Relaxed structures from a DFT study of C on Si's site next to O on N's site in Si3N4 (P63/m)

They can include metastable forms, forms that only their symmetry keeps from distorting, and reference structures, such as a clean host or a free molecule. Many lattices were held, and may come from another functional. Learned potentials proposed many of the starting structures, and made any amorphous part.

A supercell with the defect (1 C, 47 N, 1 O and 35 Si atoms, charge +1), relaxed in r2SCAN:
84
Lattice="3.8027 -6.5865 -5.8122 3.8027 6.5865 -5.8122 7.6055 0 5.8122" pbc="T T T"
N 6.231 -1.951 -9.451
N 6.576 2.203 -9.436
Si 9.986 -1.195 -8.086
Si 5.394 -1.508 -7.985
Si 7.394 2.687 -7.984
N 9.997 -0.233 -6.625
Si 9.827 1.492 -6.567
Si 7.8 -2.697 -6.531
N 6.228 -1.973 -6.536
Si 5.197 1.17 -6.529
N 6.59 2.208 -6.525
N 5.153 -4.537 -5.085
Si 3.557 -3.869 -5.082
N 3.795 -2.164 -5.06
N 8.62 -2.195 -5.092
N 11.405 -2.201 -5.111
Si 5.396 -1.512 -5.08
Si 12.983 -1.509 -5.088
Si 10.02 -1.165 -5.125
N 5.222 0.215 -5.084
N 12.816 0.213 -5.084
N 8.994 1.887 -5.103
Si 7.447 2.641 -5.089
O 7.783 4.249 -5.083
N 4.849 4.598 -5.086
C 5.616 5.74 -5.084
N 5.977 6.322 -3.858
Si 5.987 -5.041 -3.678
N 3.814 2.225 -3.666
N 7.592 -4.419 -3.644
N 10.389 -4.422 -3.636
Si 7.815 -2.685 -3.628
N 6.228 -1.975 -3.626
N 10.01 -0.227 -3.649
Si 5.195 1.17 -3.64
Si 12.791 1.162 -3.628
Si 9.827 1.494 -3.638
N 6.594 2.199 -3.649
N 11.408 2.194 -3.626
Si 3.999 3.932 -3.618
N 10.048 4.627 -3.627
N 2.394 -0.2 -3.548
N 7.596 4.402 -2.254
N 5.171 -4.64 -2.205
Si 11.193 -3.916 -2.177
N 8.635 -2.188 -2.182
N 11.417 -2.201 -2.179
Si 5.401 -1.506 -2.175
Si 10.034 -1.159 -2.178
N 5.198 0.217 -2.186
N 12.824 0.219 -2.169
N 8.992 1.974 -2.182
Si 7.404 2.673 -2.191
N 4.804 4.383 -2.179
Si 9.193 5.075 -2.191
N 3.798 -2.171 -2.102
Si 2.387 -1.177 -2.085
Si 8.981 -5.427 -0.728
N 7.602 -4.39 -0.732
N 10.38 -4.402 -0.724
Si 7.827 -2.674 -0.726
N 6.25 -1.957 -0.734
N 10.008 -0.196 -0.713
Si 5.191 1.142 -0.723
Si 2.183 1.542 -0.68
Si 9.823 1.529 -0.717
N 3.789 2.161 -0.727
N 6.589 2.173 -0.734
N 11.424 2.229 -0.688
Si 11.608 3.936 -0.747
N 10.029 4.631 -0.726
N 2.177 -0.261 -0.496
N 8.632 -2.169 0.734
Si 5.42 -1.541 0.724
N 5.183 0.174 0.722
N 8.986 1.967 0.742
Si 7.397 2.668 0.725
Si 10.023 -1.129 0.765
Si 7.816 -2.68 2.174
Si 5.185 1.14 2.169
Si 9.822 1.525 2.199
N 8.615 -2.184 3.636
N 5.19 0.207 3.628
N 8.981 1.951 3.659

A supercell with the defect (1 C, 47 N, 1 O and 35 Si atoms, charge +1), relaxed in HSE06:
84
Lattice="3.8027 -6.5865 -5.8122 3.8027 6.5865 -5.8122 7.6055 0 5.8122" pbc="T T T"
N 6.229 -1.953 -9.453
N 6.576 2.202 -9.436
Si 9.985 -1.194 -8.088
Si 5.393 -1.51 -7.985
Si 7.394 2.688 -7.984
N 9.998 -0.232 -6.627
Si 9.828 1.493 -6.567
Si 7.8 -2.699 -6.531
N 6.227 -1.976 -6.537
Si 5.196 1.17 -6.528
N 6.592 2.205 -6.526
N 5.151 -4.537 -5.084
Si 3.554 -3.867 -5.082
N 3.794 -2.163 -5.059
N 8.619 -2.196 -5.092
N 11.404 -2.201 -5.113
Si 5.396 -1.514 -5.08
Si 12.982 -1.51 -5.089
Si 10.019 -1.164 -5.126
N 5.221 0.214 -5.083
N 12.816 0.213 -5.083
N 8.997 1.886 -5.103
Si 7.45 2.638 -5.09
O 7.786 4.246 -5.081
N 4.847 4.607 -5.086
C 5.613 5.743 -5.084
N 5.972 6.322 -3.861
Si 5.985 -5.041 -3.678
N 3.816 2.226 -3.666
N 6.596 2.196 -3.65
N 7.592 -4.422 -3.645
N 10.389 -4.421 -3.637
Si 7.816 -2.688 -3.628
N 6.228 -1.977 -3.627
N 10.01 -0.227 -3.65
Si 5.195 1.169 -3.639
Si 12.791 1.161 -3.627
Si 9.829 1.495 -3.637
N 11.409 2.193 -3.624
Si 4 3.934 -3.618
N 10.049 4.624 -3.628
N 2.393 -0.198 -3.547
N 7.595 4.403 -2.258
N 5.171 -4.638 -2.204
Si 11.192 -3.915 -2.177
N 8.635 -2.188 -2.182
N 11.417 -2.2 -2.18
Si 5.401 -1.509 -2.175
Si 10.034 -1.158 -2.178
N 5.199 0.216 -2.185
N 12.823 0.218 -2.168
N 8.993 1.975 -2.181
Si 7.403 2.675 -2.192
N 4.803 4.384 -2.179
Si 9.193 5.073 -2.192
N 3.797 -2.17 -2.1
Si 2.386 -1.174 -2.084
Si 8.981 -5.428 -0.728
N 7.603 -4.391 -0.732
N 10.38 -4.402 -0.725
Si 7.829 -2.675 -0.726
N 6.25 -1.961 -0.735
N 10.008 -0.194 -0.714
Si 5.193 1.141 -0.722
Si 2.181 1.543 -0.678
Si 9.825 1.532 -0.716
N 3.788 2.158 -0.726
N 6.588 2.174 -0.735
N 11.426 2.231 -0.685
Si 11.608 3.938 -0.745
N 10.028 4.63 -0.727
N 2.173 -0.26 -0.492
N 8.633 -2.17 0.735
Si 5.421 -1.545 0.723
N 5.188 0.173 0.723
N 8.986 1.969 0.742
Si 7.396 2.669 0.723
Si 10.023 -1.127 0.765
Si 7.818 -2.682 2.175
Si 5.187 1.139 2.169
Si 9.823 1.528 2.2
N 8.615 -2.183 3.638
N 5.192 0.206 3.628
N 8.982 1.953 3.66

A supercell with the defect (1 C, 47 N, 1 O and 35 Si atoms, charge +1), relaxed in PBEsol:
84
Lattice="3.8027 -6.5865 -5.8122 3.8027 6.5865 -5.8122 7.6055 0 5.8122" pbc="T T T"
N 6.242 -1.962 -9.453
N 6.56 2.201 -9.436
Si 9.996 -1.177 -8.09
Si 5.403 -1.524 -7.986
Si 7.378 2.69 -7.985
N 10.001 -0.218 -6.626
Si 9.819 1.509 -6.566
Si 7.818 -2.702 -6.533
N 6.238 -1.988 -6.537
Si 5.187 1.156 -6.529
N 6.573 2.211 -6.525
N 5.144 -4.528 -5.086
Si 3.539 -3.867 -5.082
N 3.796 -2.164 -5.059
N 8.635 -2.195 -5.092
N 11.405 -2.2 -5.112
Si 5.404 -1.53 -5.081
Si 12.99 -1.524 -5.088
Si 10.029 -1.15 -5.127
N 5.221 0.2 -5.084
N 12.81 0.2 -5.084
N 8.982 1.902 -5.102
Si 7.428 2.65 -5.089
O 7.755 4.268 -5.081
N 4.869 4.599 -5.087
C 5.631 5.746 -5.084
N 5.982 6.33 -3.861
Si 5.983 -5.032 -3.678
N 3.816 2.223 -3.67
N 7.593 -4.422 -3.643
N 10.377 -4.424 -3.635
Si 7.832 -2.69 -3.628
N 6.238 -1.989 -3.626
N 10.013 -0.213 -3.65
Si 12.78 1.149 -3.628
Si 5.186 1.155 -3.64
Si 9.819 1.511 -3.637
N 6.578 2.2 -3.649
N 11.407 2.195 -3.625
Si 4.02 3.93 -3.623
N 10.053 4.614 -3.629
N 2.402 -0.186 -3.545
N 7.596 4.404 -2.254
N 5.159 -4.632 -2.206
Si 11.179 -3.914 -2.176
N 8.648 -2.184 -2.181
N 11.419 -2.201 -2.18
Si 5.407 -1.523 -2.176
Si 10.044 -1.145 -2.178
N 5.195 0.203 -2.187
N 12.821 0.205 -2.17
N 8.983 1.986 -2.18
Si 7.387 2.678 -2.19
N 4.82 4.385 -2.18
Si 9.2 5.059 -2.189
N 3.798 -2.171 -2.101
Si 2.397 -1.16 -2.082
Si 8.969 -5.439 -0.728
N 7.601 -4.388 -0.731
N 10.365 -4.405 -0.725
Si 7.842 -2.674 -0.725
N 6.254 -1.971 -0.732
N 10.014 -0.182 -0.713
Si 5.186 1.129 -0.723
Si 9.818 1.545 -0.716
Si 2.18 1.551 -0.68
N 3.791 2.157 -0.73
N 6.576 2.172 -0.733
N 11.425 2.228 -0.686
Si 11.628 3.934 -0.743
N 10.041 4.621 -0.724
N 2.183 -0.253 -0.492
N 8.645 -2.163 0.735
Si 5.417 -1.555 0.724
N 5.18 0.162 0.722
N 8.977 1.979 0.742
Si 7.382 2.672 0.725
Si 10.034 -1.114 0.768
Si 7.831 -2.681 2.174
Si 5.179 1.128 2.169
Si 9.818 1.541 2.199
N 8.628 -2.178 3.635
N 5.184 0.194 3.628
N 8.973 1.958 3.66

A supercell with the defect (1 C, 47 N, 1 O and 35 Si atoms, charge +1), relaxed in RPBE:
84
Lattice="3.8027 -6.5865 -5.8122 3.8027 6.5865 -5.8122 7.6055 0 5.8122" pbc="T T T"
N 6.242 -1.958 -9.453
N 6.565 2.198 -9.436
Si 9.994 -1.179 -8.089
Si 5.403 -1.521 -7.986
Si 7.38 2.689 -7.985
N 9.997 -0.221 -6.626
Si 9.819 1.505 -6.566
Si 7.815 -2.701 -6.533
N 6.239 -1.982 -6.537
Si 5.19 1.158 -6.53
N 6.577 2.209 -6.525
N 5.146 -4.527 -5.085
Si 3.542 -3.867 -5.082
N 3.796 -2.163 -5.059
N 8.631 -2.192 -5.092
N 11.405 -2.201 -5.113
Si 5.404 -1.527 -5.081
Si 12.99 -1.521 -5.089
Si 10.027 -1.152 -5.126
N 5.226 0.202 -5.084
N 12.814 0.202 -5.084
N 8.981 1.894 -5.102
Si 7.432 2.647 -5.089
O 7.757 4.268 -5.082
N 4.864 4.595 -5.087
C 5.623 5.747 -5.084
N 5.979 6.331 -3.857
Si 5.982 -5.032 -3.677
N 3.815 2.222 -3.669
N 7.593 -4.421 -3.642
N 10.381 -4.427 -3.636
Si 7.829 -2.688 -3.628
N 6.239 -1.983 -3.626
N 10.01 -0.216 -3.649
Si 5.189 1.157 -3.64
Si 12.783 1.151 -3.628
Si 9.819 1.506 -3.636
N 6.581 2.198 -3.649
N 11.406 2.194 -3.625
Si 4.016 3.929 -3.622
N 10.055 4.621 -3.629
N 2.398 -0.188 -3.546
N 7.596 4.404 -2.254
N 5.159 -4.636 -2.205
Si 11.181 -3.916 -2.176
N 8.645 -2.182 -2.181
N 11.419 -2.201 -2.18
Si 5.407 -1.519 -2.176
Si 10.042 -1.147 -2.178
N 5.198 0.205 -2.187
N 12.826 0.207 -2.17
N 8.982 1.981 -2.181
Si 7.389 2.677 -2.19
N 4.816 4.386 -2.18
Si 9.2 5.062 -2.189
N 3.799 -2.17 -2.1
Si 2.395 -1.162 -2.083
Si 8.972 -5.438 -0.727
N 7.6 -4.388 -0.73
N 10.37 -4.408 -0.724
Si 7.84 -2.672 -0.725
N 6.256 -1.964 -0.732
N 10.01 -0.185 -0.713
Si 5.188 1.13 -0.723
Si 9.818 1.541 -0.717
Si 2.179 1.551 -0.68
N 3.791 2.157 -0.73
N 6.58 2.169 -0.733
N 11.424 2.227 -0.686
Si 11.624 3.933 -0.744
N 10.04 4.625 -0.725
N 2.18 -0.252 -0.496
N 8.642 -2.161 0.734
Si 5.419 -1.552 0.724
N 5.181 0.164 0.722
N 8.976 1.972 0.742
Si 7.385 2.669 0.725
Si 10.031 -1.116 0.767
Si 7.829 -2.68 2.174
Si 5.181 1.129 2.169
Si 9.817 1.537 2.199
N 8.625 -2.177 3.635
N 5.188 0.196 3.629
N 8.972 1.954 3.659
